Relaxed structures from a DFT study of these cases:
- the reaction C4H10O3P* + H2 → BuPO3H2 + H* at a full inhibitor layer of butylphosphonic acid (bound by BuPO3H2 + OH* → PC4H10O3* + H2O; 4.5 per nm²) on hydroxylated monoclinic ZrO2(-111), with 4.5 bridging OH per nm²
- H2 adsorbed on a full inhibitor layer of butylphosphonic acid (bound by BuPO3H2 + OH* → PC4H10O3* + H2O; 4.5 per nm²) on hydroxylated monoclinic ZrO2(-111), with 4.5 bridging OH per nm²

They can include metastable forms and reference structures, such as a clean host or a free molecule. Learned potentials proposed many of the starting structures, and made any amorphous part.

A slab (C24H66O90P6Zr36), relaxed in r2SCAN+rVV10 with the first 45 atoms held:
222
Lattice="11.9703 0 0 -4.9808 11.1149 0 0 0 32.5" pbc="T T F"
H 0.136 2.003 6.001
H 6.455 5.707 6.001
H 0.808 9.414 6
H 7.439 2.711 6.131
H 1.79 6.416 6.131
H -3.862 10.115 6.135
O -0.314 2.757 6.399
O 6.005 6.461 6.4
O 0.357 10.167 6.4
O 7.946 3.331 6.665
O 2.297 7.037 6.664
O -3.355 10.739 6.665
O 10.665 0.424 7.316
O 5.014 4.129 7.315
O -0.636 7.834 7.316
O 4.149 0.677 7.63
O 8.146 0.699 7.563
Zr 9.684 2.355 7.648
O -1.501 4.382 7.631
O 2.496 4.404 7.561
Zr 4.033 6.059 7.648
O -3.155 8.109 7.562
O 4.819 8.087 7.63
Zr -1.617 9.764 7.648
Zr 3.741 2.632 8.046
Zr -1.91 6.337 8.046
Zr 4.411 10.042 8.046
Zr 6.226 0.108 8.101
Zr 0.575 3.813 8.1
Zr 6.894 7.518 8.101
O 1.751 2.014 8.175
O 8.07 5.719 8.178
O 2.42 9.424 8.178
Zr 0.501 0.4 8.405
Zr 6.821 4.106 8.405
Zr 1.17 7.811 8.405
O 5.89 2.14 8.743
O 0.24 5.845 8.743
O 6.559 9.55 8.743
O -0.659 2.231 9.026
O 5.661 5.936 9.027
O 0.01 9.641 9.027
O 8.57 3.07 9.241
O 2.919 6.775 9.241
O -2.731 10.48 9.241
O 3.801 3.031 9.98
O -1.848 6.71 9.989
O 4.462 10.434 9.98
O 6.672 0.19 10.317
O 1.026 3.91 10.326
O 7.349 7.591 10.312
O 0.24 0.314 10.54
O 6.566 4.02 10.541
O 0.911 7.723 10.537
Zr 5.55 2.047 10.881
Zr -0.107 5.753 10.892
Zr 6.208 9.449 10.862
O 4.917 7.868 11.034
O 4.25 0.467 11.069
O -1.401 4.159 11.076
Zr 6.064 6.04 11.135
Zr 0.397 9.745 11.143
Zr -0.26 2.341 11.157
Zr 2.972 7.257 11.248
Zr -2.685 10.95 11.234
Zr 8.616 3.521 11.261
O 9.765 1.722 11.431
O 4.101 5.466 11.421
O -1.553 9.145 11.407
Zr 8.432 0.16 11.593
Zr 2.802 3.883 11.583
Zr -2.842 7.554 11.591
O 1.821 1.872 11.823
O 8.127 5.561 11.864
O 2.44 9.278 11.855
O 7.31 1.982 12.103
O 1.677 5.715 12.114
O -3.99 9.385 12.066
O 4.538 2.978 12.436
O 5.145 10.257 12.442
O -1.112 6.619 12.477
O -0.145 2.817 13.209
O 6.141 6.475 13.178
O 0.443 10.144 13.214
O 8.904 3.64 13.435
O -2.359 11.054 13.416
O 3.342 7.462 13.492
O 8.108 0.009 13.708
O 2.457 3.752 13.711
O -3.207 7.491 13.693
O 0.18 0.182 13.92
Zr 1.552 1.734 13.933
Zr 7.872 5.429 13.981
Zr 2.142 9.171 13.973
O 0.89 7.58 14.153
O 6.534 3.884 14.346
Zr 2.022 5.766 14.348
Zr -3.656 9.482 14.255
O 5.686 1.451 14.413
Zr 5.242 10.815 14.419
Zr 7.65 2.047 14.458
Zr 4.537 3.314 14.462
Zr -1.113 7.098 14.532
Zr -1.352 3.649 14.644
O 6.396 8.906 14.626
O 0.155 5.085 14.682
Zr 5.053 7.265 14.681
Zr -0.69 11.016 14.702
O 9.783 1.662 14.767
O 4.082 5.394 14.878
O -1.62 9.102 14.934
O -2.335 5.487 15.009
O 3.279 1.714 15.058
O 3.928 9.159 15.315
O 6.951 6.356 15.699
O 1.336 9.787 15.866
O 0.705 1.787 15.981
O -3.573 10.481 16.238
O 7.426 0.884 16.295
O 8.322 3.349 16.272
H 3.922 9.142 16.28
O 1.917 6.363 16.438
O 5.952 11.09 16.524
O -0.538 7.071 16.608
P 0.418 0.435 16.723
H 1.686 2.724 16.672
O 4.903 0.315 16.812
O 4.768 3.41 16.752
O -1.231 3.515 16.792
P 1.418 11.016 16.804
O 5.12 7.324 16.927
O 2.242 3.477 17.067
P 6.414 6.55 17.126
H 9.844 1.076 17.345
H 5.699 4.469 17.28
P 0.672 6.489 17.319
P 9.352 3.172 17.373
H -0.221 4.486 17.496
H 4.187 1.125 17.724
P 3.614 3.201 17.728
O 6.217 5.172 17.809
H 7.734 8.383 17.814
H 8.577 6.85 17.94
O 9.44 1.725 17.981
O 0.296 5.145 18.037
C 7.626 7.349 18.158
H 3.982 10.517 18.228
O 3.657 1.775 18.341
H 1.313 8.465 18.368
C 0.593 0.81 18.48
C 1.85 10.782 18.527
H 1.05 1.8 18.552
H 7.984 4.551 18.658
H 9.661 5.085 18.681
H 3.56 5.34 18.711
H 11.54 0.922 18.85
C 9.009 4.212 18.795
C 1.047 7.486 18.752
H 3.166 9.074 18.785
H 6.821 0.71 18.874
C 3.195 10.161 18.896
H 1.023 10.287 19.037
H -2.593 10.864 19.023
C 3.721 4.33 19.104
H -1.004 7.945 19.15
H 1.934 7.06 19.232
H -4.07 9.971 19.347
C -3.62 10.967 19.382
H 4.754 4.29 19.459
C 7.27 7.26 19.648
C -0.143 7.567 19.709
H -0.826 2.789 19.886
H 1.732 4.171 19.933
H 6.818 6.287 19.865
H 6.504 8.004 19.874
H -0.401 6.551 20.027
H 8.633 2.648 20.231
C 9.172 3.599 20.186
C 2.766 3.991 20.246
H 5.649 10.003 20.192
H -2.977 8.369 20.309
C 3.558 10.523 20.333
H 8.698 0.49 20.382
H -2.796 6.636 20.418
H 2.854 2.926 20.479
C -1.357 3.39 20.63
C 8.461 7.452 20.576
H -0.844 4.359 20.651
H 0.213 9.476 20.667
C 1.345 0.389 20.817
H 1.392 1.481 20.774
H 4.632 8.714 20.841
C 4.791 9.796 20.837
H 8.676 4.263 20.905
C 0.07 8.429 20.952
H 2.705 10.305 20.986
H 3.448 0.149 21.249
H 0.38 0.156 21.281
H 3.02 5.861 21.282
H 2.179 8.034 21.318
C 3.087 4.791 21.503
H -0.855 8.41 21.536
C -2.497 11 21.691
H 4.128 4.603 21.788
C 1.221 7.978 21.838
H -2.524 9.917 21.807
H 5.054 10.098 21.853
H 10.213 1.738 21.971
C 10.691 2.721 21.994
C 8.037 7.498 22.037
H 1.079 6.945 22.162
H 7.372 8.347 22.223
H -0.248 2.579 22.32
H 7.497 6.589 22.316
H 1.121 4.615 22.399
H 2.44 0.324 22.69
C 2.167 4.436 22.661
H -3.075 7.593 22.705
H 1.299 8.6 22.733
H 10.179 3.318 22.754
H 2.261 3.378 22.92
H 2.394 5.021 23.554

A slab (C24H68O90P6Zr36), relaxed in r2SCAN+rVV10 with the first 45 atoms held:
224
Lattice="11.9703 0 0 -4.9808 11.1149 0 0 0 32.5" pbc="T T F"
H 0.136 2.003 6.001
H 6.455 5.707 6.001
H 0.808 9.414 6
H 7.439 2.711 6.131
H 1.79 6.416 6.131
H -3.862 10.115 6.135
O -0.314 2.757 6.399
O 6.005 6.461 6.4
O 0.357 10.167 6.4
O 7.946 3.331 6.665
O 2.297 7.037 6.664
O -3.355 10.739 6.665
O 10.665 0.424 7.316
O 5.014 4.129 7.315
O -0.636 7.834 7.316
O 4.149 0.677 7.63
O 8.146 0.699 7.563
Zr 9.684 2.355 7.648
O -1.501 4.382 7.631
O 2.496 4.404 7.561
Zr 4.033 6.059 7.648
O -3.155 8.109 7.562
O 4.819 8.087 7.63
Zr -1.617 9.764 7.648
Zr 3.741 2.632 8.046
Zr -1.91 6.337 8.046
Zr 4.411 10.042 8.046
Zr 6.226 0.108 8.101
Zr 0.575 3.813 8.1
Zr 6.894 7.518 8.101
O 1.751 2.014 8.175
O 8.07 5.719 8.178
O 2.42 9.424 8.178
Zr 0.501 0.4 8.405
Zr 6.821 4.106 8.405
Zr 1.17 7.811 8.405
O 5.89 2.14 8.743
O 0.24 5.845 8.743
O 6.559 9.55 8.743
O -0.659 2.231 9.026
O 5.661 5.936 9.027
O 0.01 9.641 9.027
O 8.57 3.07 9.241
O 2.919 6.775 9.241
O -2.731 10.48 9.241
O 3.803 3.035 9.98
O -1.848 6.709 9.99
O 4.463 10.435 9.979
O 6.672 0.192 10.315
O 1.027 3.911 10.326
O 7.35 7.591 10.312
O 0.24 0.313 10.541
O 6.567 4.023 10.541
O 0.91 7.722 10.537
Zr 5.549 2.048 10.881
Zr -0.107 5.753 10.893
Zr 6.209 9.448 10.861
O 4.916 7.869 11.033
O 4.248 0.468 11.059
O -1.402 4.159 11.073
Zr 6.064 6.041 11.136
Zr 0.393 9.747 11.141
Zr -0.26 2.342 11.157
Zr 2.97 7.256 11.248
Zr -2.683 10.949 11.234
Zr 8.616 3.524 11.263
O 9.765 1.723 11.434
O 4.103 5.467 11.423
O -1.554 9.142 11.405
Zr 8.43 0.164 11.589
Zr 2.802 3.886 11.583
Zr -2.842 7.551 11.594
O 1.825 1.872 11.816
O 8.126 5.561 11.869
O 2.436 9.281 11.851
O 7.308 1.986 12.1
O 1.676 5.715 12.117
O -3.99 9.382 12.068
O 4.539 2.975 12.439
O 5.142 10.253 12.44
O -1.115 6.614 12.481
O -0.139 2.822 13.204
O 6.147 6.486 13.179
O 0.434 10.153 13.208
O 8.908 3.641 13.439
O -2.345 11.053 13.414
O 3.336 7.463 13.487
O 8.106 0.018 13.698
O 2.461 3.752 13.707
O -3.205 7.493 13.699
O 0.182 0.188 13.902
Zr 1.566 1.734 13.921
Zr 7.872 5.431 13.989
Zr 2.134 9.177 13.961
O 0.884 7.581 14.152
O 6.532 3.888 14.329
Zr -3.652 9.489 14.25
O 5.688 1.456 14.431
Zr 2.02 5.766 14.36
Zr 5.245 10.822 14.408
Zr 7.649 2.048 14.457
Zr 4.539 3.319 14.463
Zr -1.117 7.097 14.538
Zr -1.346 3.641 14.649
O 6.402 8.915 14.639
O 0.159 5.081 14.702
Zr 5.047 7.274 14.67
Zr -0.679 11.01 14.726
O 9.78 1.665 14.77
O 4.081 5.403 14.875
O -1.626 9.102 14.947
O -2.334 5.48 15.013
O 3.291 1.707 15.06
O 3.92 9.176 15.288
O 6.941 6.348 15.72
O 1.282 9.824 15.821
O 0.677 1.836 15.943
O -3.554 10.542 16.212
O 7.444 0.875 16.289
O 8.28 3.338 16.287
H 3.929 9.168 16.254
O 1.909 6.414 16.447
O 5.966 11.108 16.518
H 1.67 2.806 16.564
O -0.561 7.062 16.618
P 0.423 0.482 16.699
O -1.275 3.509 16.806
O 4.805 3.472 16.777
O 2.284 3.568 16.835
P 1.434 11.016 16.808
O 4.933 0.341 16.881
O 5.098 7.358 16.908
P 6.399 6.603 17.135
H 9.842 1.056 17.346
P 0.654 6.48 17.32
P 9.312 3.146 17.384
H 5.703 4.534 17.355
H -0.263 4.473 17.466
H 4.151 1.194 17.706
P 3.571 3.274 17.651
H 7.755 8.456 17.694
O 6.196 5.258 17.883
H 3.112 8.825 17.911
O 9.419 1.695 17.98
O 0.31 5.101 17.988
H 8.525 6.919 18.04
H 4.106 10.274 18.003
C 7.584 7.471 18.14
O 3.552 1.846 18.252
C 0.635 0.873 18.447
H 1.054 1.881 18.488
H 1.359 8.379 18.493
C 3.28 9.742 18.484
C 2.018 10.611 18.458
H 9.472 5.098 18.657
H 3.688 5.399 18.66
C 8.948 4.151 18.827
H 7.882 4.37 18.772
C 0.989 7.412 18.802
H -2.553 10.834 18.773
H 7.208 0.476 18.9
H -0.373 0.95 18.861
C 3.503 4.39 19.045
H 1.205 10.167 19.037
H -0.928 8.274 19.203
H 1.804 6.896 19.318
C -3.485 11.06 19.296
H 2.459 4.368 19.38
H -4.001 10.108 19.447
C 7.144 7.567 19.61
C -0.243 7.573 19.691
H 6.531 8.464 19.742
H -0.66 2.935 19.751
H 5.482 3.995 19.822
H -0.773 6.618 19.754
H 4.37 8.475 19.823
H 6.502 6.718 19.871
C 3.707 9.342 19.898
C 9.307 3.579 20.2
C 4.451 4.028 20.187
H 5.326 10.76 20.152
H 8.885 2.574 20.299
H -2.938 8.357 20.272
H -0.758 4.547 20.4
H 2.086 1.637 20.463
H 4.213 3.022 20.548
C -1.172 3.54 20.503
H 8.842 6.64 20.541
H 2.827 9.005 20.457
C 1.799 0.596 20.645
C 8.312 7.598 20.588
H 8.758 0.231 20.744
C 4.407 10.458 20.662
H -1.155 10.987 20.814
H 8.81 4.196 20.959
H 4.539 6.031 20.966
C 0.071 8.048 21.109
H 0.563 9.027 21.077
H 0.884 0.631 21.248
H 6.304 1.579 21.286
C 4.361 5.017 21.343
C -2.069 11.018 21.415
H 1.919 6.949 21.474
H -0.875 8.208 21.635
H 6.333 0.963 21.702
H 3.339 5.014 21.74
H -2.335 9.992 21.67
H 4.671 10.142 21.673
C -0.884 2.997 21.895
H 0.457 6.081 21.939
C 0.925 7.07 21.907
H 10.723 1.97 21.998
C 7.851 7.873 22.012
H 0.186 2.994 22.112
H 6.376 4.705 22.077
H 7.383 8.859 22.083
H 3.141 0.426 22.346
H 7.114 7.134 22.335
C 5.349 4.693 22.454
H -1.38 3.599 22.661
H -3.289 7.847 22.72
H 5.164 3.697 22.864
H 1.059 7.41 22.936
H 5.285 5.41 23.275

A slab (C24H68O90P6Zr36), relaxed in r2SCAN+rVV10 with the first 45 atoms held:
224
Lattice="11.9703 0 0 -4.9808 11.1149 0 0 0 32.5" pbc="T T F"
H 0.136 2.003 6.001
H 6.455 5.707 6.001
H 0.808 9.414 6
H 7.439 2.711 6.131
H 1.79 6.416 6.131
H -3.862 10.115 6.135
O -0.314 2.757 6.399
O 6.005 6.461 6.4
O 0.357 10.167 6.4
O 7.946 3.331 6.665
O 2.297 7.037 6.664
O -3.355 10.739 6.665
O 10.665 0.424 7.316
O 5.014 4.129 7.315
O -0.636 7.834 7.316
O 4.149 0.677 7.63
O 8.146 0.699 7.563
Zr 9.684 2.355 7.648
O -1.501 4.382 7.631
O 2.496 4.404 7.561
Zr 4.033 6.059 7.648
O -3.155 8.109 7.562
O 4.819 8.087 7.63
Zr -1.617 9.764 7.648
Zr 3.741 2.632 8.046
Zr -1.91 6.337 8.046
Zr 4.411 10.042 8.046
Zr 6.226 0.108 8.101
Zr 0.575 3.813 8.1
Zr 6.894 7.518 8.101
O 1.751 2.014 8.175
O 8.07 5.719 8.178
O 2.42 9.424 8.178
Zr 0.501 0.4 8.405
Zr 6.821 4.106 8.405
Zr 1.17 7.811 8.405
O 5.89 2.14 8.743
O 0.24 5.845 8.743
O 6.559 9.55 8.743
O -0.659 2.231 9.026
O 5.661 5.936 9.027
O 0.01 9.641 9.027
O 8.57 3.07 9.241
O 2.919 6.775 9.241
O -2.731 10.48 9.241
O 3.802 3.036 9.98
O -1.847 6.71 9.989
O 4.464 10.432 9.981
O 6.672 0.19 10.316
O 1.027 3.913 10.326
O 7.35 7.593 10.314
O 0.24 0.312 10.541
O 6.567 4.021 10.542
O 0.91 7.721 10.538
Zr 5.549 2.048 10.881
Zr -0.107 5.753 10.893
Zr 6.209 9.448 10.862
O 4.915 7.869 11.031
O 4.248 0.468 11.06
O -1.402 4.158 11.072
Zr 6.063 6.041 11.134
Zr 0.394 9.747 11.142
Zr -0.259 2.341 11.155
Zr 2.97 7.255 11.249
Zr -2.683 10.951 11.234
Zr 8.618 3.52 11.261
O 9.766 1.719 11.431
O 4.102 5.467 11.423
O -1.555 9.145 11.404
Zr 8.431 0.161 11.59
Zr 2.802 3.886 11.585
Zr -2.841 7.555 11.592
O 1.825 1.874 11.816
O 8.128 5.561 11.862
O 2.435 9.279 11.852
O 7.308 1.981 12.101
O 1.676 5.716 12.121
O -3.99 9.386 12.073
O 4.535 2.974 12.437
O 5.146 10.252 12.444
O -1.113 6.615 12.479
O -0.141 2.818 13.2
O 6.141 6.486 13.177
O 0.43 10.146 13.212
O 8.911 3.631 13.435
O -2.345 11.059 13.418
O 3.339 7.465 13.493
O 8.107 0.009 13.699
O 2.46 3.754 13.714
O -3.203 7.495 13.693
O 0.182 0.189 13.909
Zr 1.566 1.739 13.924
Zr 7.878 5.427 13.973
Zr 2.134 9.175 13.963
O 0.884 7.576 14.161
O 6.532 3.891 14.318
Zr -3.653 9.494 14.256
O 5.681 1.453 14.42
Zr 2.015 5.77 14.367
Zr 5.248 10.816 14.413
Zr 7.643 2.044 14.451
Zr 4.538 3.319 14.463
Zr -1.123 7.096 14.534
Zr -1.341 3.634 14.649
O 0.16 5.072 14.703
Zr 5.051 7.263 14.68
O 6.402 8.918 14.655
Zr -0.686 11.014 14.73
O 9.774 1.66 14.776
O 4.072 5.401 14.88
O -1.634 9.102 14.949
O -2.332 5.47 15.001
O 3.286 1.718 15.074
O 3.92 9.161 15.308
O 6.987 6.383 15.685
O 1.265 9.805 15.819
O 0.681 1.874 15.931
O -3.531 10.584 16.225
O 7.435 0.851 16.266
O 8.234 3.322 16.3
H 3.909 9.169 16.274
O 10.971 0.002 16.518
O 1.88 6.383 16.481
H 1.772 2.802 16.635
O -0.586 7.047 16.607
P 0.439 0.525 16.699
O 4.853 3.448 16.741
O -1.313 3.494 16.804
P 1.427 11 16.798
O 4.93 0.337 16.88
O 5.113 7.25 16.924
O 2.324 3.545 17.027
P 6.463 6.573 17.114
H 9.868 1.003 17.276
H 5.909 4.481 17.314
P 0.613 6.462 17.336
P 9.282 3.09 17.372
H -0.31 4.459 17.479
P 3.693 3.285 17.713
H 7.721 8.495 17.672
H 4.237 1.2 17.781
O 6.407 5.193 17.83
O 9.398 1.618 17.906
O 0.248 5.092 18.013
H 3.092 8.789 17.96
H 4.096 10.235 18.046
H 8.544 7.005 18.102
C 7.574 7.513 18.132
C 0.614 0.986 18.434
O 3.723 1.88 18.38
C 2.003 10.601 18.448
H 1.163 1.929 18.458
H 1.328 8.361 18.517
C 3.253 9.719 18.516
H 3.582 5.459 18.593
H 9.189 5.036 18.696
H -0.402 1.226 18.762
C 0.888 7.421 18.819
H 7.198 0.468 18.883
C 9.007 3.978 18.905
H -1.068 8.279 18.943
C 3.796 4.478 19.034
H 1.176 10.172 19.018
H -2.685 10.937 19.101
H 7.953 3.886 19.178
H 4.845 4.495 19.339
C 1.268 0.024 19.416
H 1.625 6.887 19.427
H -4.24 10.182 19.423
C 7.034 7.619 19.569
C -0.415 7.673 19.58
H 6.39 8.5 19.641
H -1.006 3.507 19.703
H -0.932 6.719 19.732
H 6.398 6.758 19.803
H 4.319 8.509 19.929
C 9.918 3.468 20.026
H 1.87 4.35 20.02
C 3.634 9.361 19.953
H 9.691 2.414 20.211
H 5.18 10.857 20.195
H 5.695 2.169 20.318
C 2.927 4.179 20.254
H -3.167 8.529 20.372
H 3.03 3.122 20.519
H 8.746 6.791 20.542
H 2.741 9.018 20.486
C 8.137 7.696 20.611
H 1.435 1.721 20.714
C 4.276 10.517 20.707
H 8.583 0.26 20.777
C 1.256 0.646 20.817
H 6.19 2.35 20.844
H 0.324 9.298 20.801
C -0.229 8.36 20.932
H 0.251 0.555 21.246
H -1.846 5.27 21.182
H 3.256 6.086 21.205
C 9.774 4.244 21.328
H -1.211 8.648 21.313
H 3.296 0.175 21.354
C 3.359 5.021 21.45
H 8.714 4.316 21.601
H 4.43 4.858 21.622
H 1.479 7.224 21.668
H 4.549 10.228 21.724
C 2.291 0.068 21.77
C 0.467 7.495 21.972
C 7.587 7.843 22.021
H -2.861 10.122 21.957
H -0.086 6.565 22.133
H 7.006 8.765 22.121
H -0.361 3.472 22.179
H 6.926 7.008 22.27
C -1.411 3.588 22.456
H 1.514 4.847 22.573
H 2.27 0.578 22.735
H 10.167 2.59 22.672
C 2.583 4.687 22.714
H 8.385 7.869 22.766
H 0.54 8.008 22.933
H 2.727 3.639 22.989
H -1.454 4.173 23.377
H 2.902 5.302 23.558

A slab (C24H66O90P6Zr36), relaxed in r2SCAN+rVV10 with the first 45 atoms held:
222
Lattice="11.9703 0 0 -4.9808 11.1149 0 0 0 32.5" pbc="T T F"
H 0.136 2.003 6.001
H 6.455 5.707 6.001
H 0.808 9.414 6
H 7.439 2.711 6.131
H 1.79 6.416 6.131
H -3.862 10.115 6.135
O -0.314 2.757 6.399
O 6.005 6.461 6.4
O 0.357 10.167 6.4
O 7.946 3.331 6.665
O 2.297 7.037 6.664
O -3.355 10.739 6.665
O 10.665 0.424 7.316
O 5.014 4.129 7.315
O -0.636 7.834 7.316
O 4.149 0.677 7.63
O 8.146 0.699 7.563
Zr 9.684 2.355 7.648
O -1.501 4.382 7.631
O 2.496 4.404 7.561
Zr 4.033 6.059 7.648
O -3.155 8.109 7.562
O 4.819 8.087 7.63
Zr -1.617 9.764 7.648
Zr 3.741 2.632 8.046
Zr -1.91 6.337 8.046
Zr 4.411 10.042 8.046
Zr 6.226 0.108 8.101
Zr 0.575 3.813 8.1
Zr 6.894 7.518 8.101
O 1.751 2.014 8.175
O 8.07 5.719 8.178
O 2.42 9.424 8.178
Zr 0.501 0.4 8.405
Zr 6.821 4.106 8.405
Zr 1.17 7.811 8.405
O 5.89 2.14 8.743
O 0.24 5.845 8.743
O 6.559 9.55 8.743
O -0.659 2.231 9.026
O 5.661 5.936 9.027
O 0.01 9.641 9.027
O 8.57 3.07 9.241
O 2.919 6.775 9.241
O -2.731 10.48 9.241
O 3.801 3.031 9.98
O -1.848 6.709 9.989
O 4.462 10.434 9.98
O 6.672 0.19 10.317
O 1.026 3.91 10.326
O 7.349 7.591 10.312
O 0.24 0.314 10.54
O 6.566 4.02 10.542
O 0.911 7.723 10.537
Zr 5.55 2.046 10.882
Zr -0.107 5.753 10.892
Zr 6.208 9.449 10.862
O 4.917 7.869 11.033
O 4.25 0.468 11.069
O -1.401 4.159 11.076
Zr 6.064 6.04 11.135
Zr 0.397 9.745 11.143
Zr -0.26 2.341 11.157
Zr 2.972 7.257 11.247
Zr -2.685 10.95 11.234
Zr 8.616 3.521 11.261
O 9.765 1.722 11.431
O 4.101 5.466 11.421
O -1.553 9.145 11.407
Zr 8.432 0.16 11.594
Zr 2.802 3.883 11.583
Zr -2.842 7.554 11.591
O 1.821 1.872 11.823
O 8.127 5.561 11.864
O 2.44 9.278 11.855
O 7.31 1.982 12.103
O 1.677 5.715 12.113
O -3.991 9.385 12.066
O 4.538 2.978 12.436
O 5.145 10.257 12.443
O -1.113 6.619 12.477
O -0.144 2.817 13.209
O 6.141 6.475 13.178
O 0.443 10.144 13.214
O 8.903 3.64 13.435
O -2.36 11.055 13.415
O 3.343 7.462 13.492
O 8.107 0.009 13.709
O 2.456 3.753 13.711
O -3.208 7.491 13.693
O 0.179 0.182 13.921
Zr 1.552 1.735 13.933
Zr 7.871 5.43 13.982
Zr 2.142 9.171 13.974
O 0.889 7.58 14.152
O 6.534 3.884 14.347
Zr 2.022 5.766 14.348
Zr -3.656 9.482 14.255
O 5.686 1.451 14.413
Zr 5.242 10.816 14.419
Zr 7.649 2.046 14.459
Zr 4.536 3.315 14.462
Zr -1.113 7.098 14.532
Zr -1.352 3.649 14.644
O 6.396 8.906 14.627
O 0.155 5.084 14.681
Zr 5.052 7.266 14.681
Zr -0.691 11.016 14.7
O 9.782 1.662 14.768
O 4.082 5.394 14.878
O -1.621 9.102 14.934
O -2.335 5.487 15.01
O 3.279 1.715 15.058
O 3.928 9.159 15.315
O 6.949 6.355 15.701
O 1.339 9.783 15.868
O 0.705 1.789 15.981
O -3.573 10.482 16.238
O 7.426 0.883 16.296
O 8.32 3.349 16.274
H 3.922 9.141 16.28
O 1.917 6.361 16.438
O 5.952 11.091 16.525
O -0.537 7.072 16.607
P 0.419 0.437 16.723
H 1.685 2.724 16.673
O 4.902 0.312 16.81
O 4.768 3.41 16.753
O -1.232 3.516 16.792
P 1.417 11.014 16.804
O 5.117 7.324 16.928
O 2.242 3.477 17.068
P 6.411 6.551 17.127
H 9.848 1.077 17.346
H 5.698 4.469 17.282
P 0.672 6.49 17.318
P 9.352 3.172 17.374
H -0.224 4.487 17.496
H 4.187 1.122 17.721
P 3.614 3.2 17.729
O 6.215 5.173 17.812
H 7.731 8.385 17.814
H 8.574 6.853 17.941
O 9.441 1.725 17.981
O 0.294 5.146 18.037
C 7.623 7.351 18.158
H 3.98 10.524 18.236
O 3.656 1.772 18.339
H 1.332 8.46 18.367
C 0.595 0.812 18.48
C 1.846 10.779 18.529
H 1.058 1.799 18.552
H 7.987 4.554 18.661
H 9.665 5.083 18.684
H 3.564 5.336 18.719
H 11.543 0.93 18.85
C 9.01 4.212 18.797
C 1.048 7.486 18.751
H 3.168 9.075 18.782
H 6.813 0.706 18.877
C 3.192 10.162 18.899
H 1.019 10.282 19.035
H -2.597 10.856 19.024
C 3.722 4.325 19.109
H -0.994 7.992 19.137
H 1.925 7.048 19.239
H -4.078 9.969 19.344
C -3.624 10.963 19.381
H 4.754 4.281 19.465
C 7.269 7.261 19.649
C -0.147 7.586 19.699
H -0.821 2.795 19.889
H 1.732 4.171 19.935
H 6.819 6.287 19.867
H 6.503 8.005 19.876
H -0.433 6.574 20.002
H 8.637 2.643 20.228
C 9.173 3.596 20.187
C 2.764 3.981 20.247
H 5.642 10.006 20.194
H -2.976 8.37 20.305
C 3.549 10.517 20.34
H 8.681 0.485 20.396
H -2.797 6.636 20.417
H 2.844 2.914 20.47
C -1.357 3.389 20.634
C 8.462 7.454 20.574
H -0.847 4.36 20.663
H 0.239 9.476 20.687
C 1.343 0.382 20.818
H 1.388 1.474 20.777
H 4.632 8.712 20.844
C 4.786 9.795 20.84
H 8.673 4.256 20.907
C 0.077 8.427 20.955
H 2.697 10.289 20.989
H 3.448 0.143 21.244
H 0.38 0.146 21.284
H 3.03 5.839 21.304
H 2.179 8.002 21.323
C 3.089 4.766 21.513
H -0.85 8.415 21.535
C -2.496 10.993 21.688
H 4.129 4.567 21.797
C 1.217 7.943 21.837
H -2.523 9.91 21.803
H 5.05 10.097 21.856
H 10.213 1.726 21.962
C 10.687 2.711 21.995
C 8.041 7.504 22.036
H 1.063 6.904 22.134
H 7.381 8.355 22.222
H -0.254 2.571 22.325
H 7.496 6.598 22.317
H 1.12 4.59 22.403
H 2.443 0.316 22.688
C 2.164 4.404 22.665
H -3.07 7.594 22.703
H 1.296 8.542 22.746
H 10.168 3.301 22.755
H 2.253 3.342 22.913
H 2.391 4.978 23.565
